Relaxed point defects in Ti2Hf5N8 (Cmcm)

Each is one defect in a periodic cell, named by the atoms that it adds and removes. Nearby atoms may have rearranged, and its site needn't be the most stable one. Unless it was free, the lattice is the bulk crystal's, which may come from another functional.

One interstitial He atom (HeHf30N48Ti12, net moment 1.8 μB), relaxed in r2SCAN with the lattice free:
91
Lattice="4.6255 -5.1688 0.0003 9.2511 0 0 18.5021 -0.0012 21.2325" pbc="T T T"
N 9.253 -5.162 0.024
N 12.336 -5.162 0.024
N 1.544 -0.001 0.036
Ti 4.628 -3.678 0.644
Ti 7.71 -3.678 0.644
Ti 10.795 -3.682 0.646
N 6.169 -2.4 1.375
N 9.254 -2.4 1.375
N 12.336 -2.4 1.375
Hf 4.628 -0.938 1.993
Hf 7.71 -0.938 1.993
Hf 10.795 -0.939 1.999
N 7.711 -4.702 2.666
N 10.795 -4.703 2.666
N 13.878 -4.702 2.666
Hf 6.169 -3.394 3.502
Hf 9.253 -3.395 3.502
Hf 12.337 -3.395 3.502
N 7.711 -1.898 3.99
N 10.795 -1.9 3.992
N 13.878 -1.898 3.99
N 9.253 -4.448 5.325
N 12.336 -4.448 5.325
N 15.42 -4.447 5.325
Hf 6.169 -0.825 5.325
Hf 9.252 -0.825 5.326
Hf 12.337 -0.825 5.326
N 7.711 -1.898 6.66
N 10.795 -1.9 6.658
N 13.878 -1.898 6.66
Hf 12.337 -3.394 7.149
Hf 15.42 -3.394 7.15
Hf 18.504 -3.394 7.149
N 13.878 -4.703 7.984
N 16.962 -4.703 7.984
N 20.046 -4.703 7.985
Hf 10.795 -0.939 8.652
Hf 13.879 -0.938 8.657
Hf 16.961 -0.938 8.657
N 12.336 -2.4 9.274
N 15.42 -2.4 9.275
N 18.505 -2.4 9.274
Ti 13.879 -3.676 10.007
Ti 16.962 -3.676 10.007
Ti 20.046 -3.681 10.005
N 18.504 -5.163 10.626
N 21.587 -5.163 10.626
N 10.795 -0.001 10.614
Ti 12.336 -1.485 11.24
Ti 15.42 -1.481 11.242
Ti 18.504 -1.485 11.24
N 13.877 -2.758 11.975
N 16.964 -2.758 11.975
N 20.046 -2.759 11.971
Hf 15.42 -4.227 12.589
Hf 18.508 -4.218 12.595
Hf 21.584 -4.218 12.595
N 12.338 -0.467 13.245
N 18.502 -0.467 13.245
N 15.42 -0.453 13.282
Hf 13.859 -1.758 14.085
Hf 16.981 -1.758 14.085
Hf 20.046 -1.755 14.116
N 24.671 -3.32 14.545
N 18.508 -3.247 14.596
N 21.583 -3.247 14.596
Hf 20.046 -4.305 15.94
Hf 23.138 -4.323 15.942
Hf 26.204 -4.323 15.942
He 24.671 -1.851 15.94
N 17.036 -0.661 15.941
N 20.046 -0.712 15.942
N 23.056 -0.661 15.941
N 24.671 -3.317 17.337
N 18.508 -3.247 17.286
N 21.583 -3.247 17.286
Hf 20.046 -1.756 17.766
Hf 23.11 -1.757 17.797
Hf 26.232 -1.757 17.797
N 18.502 -0.467 18.637
N 21.589 -0.467 18.637
N 24.671 -0.454 18.602
Hf 21.584 -4.219 19.288
Hf 24.671 -4.227 19.294
Hf 27.759 -4.219 19.288
N 20.046 -2.759 19.912
N 23.128 -2.759 19.908
N 26.215 -2.759 19.908
Ti 21.587 -1.483 20.642
Ti 24.671 -1.48 20.639
Ti 27.756 -1.483 20.642
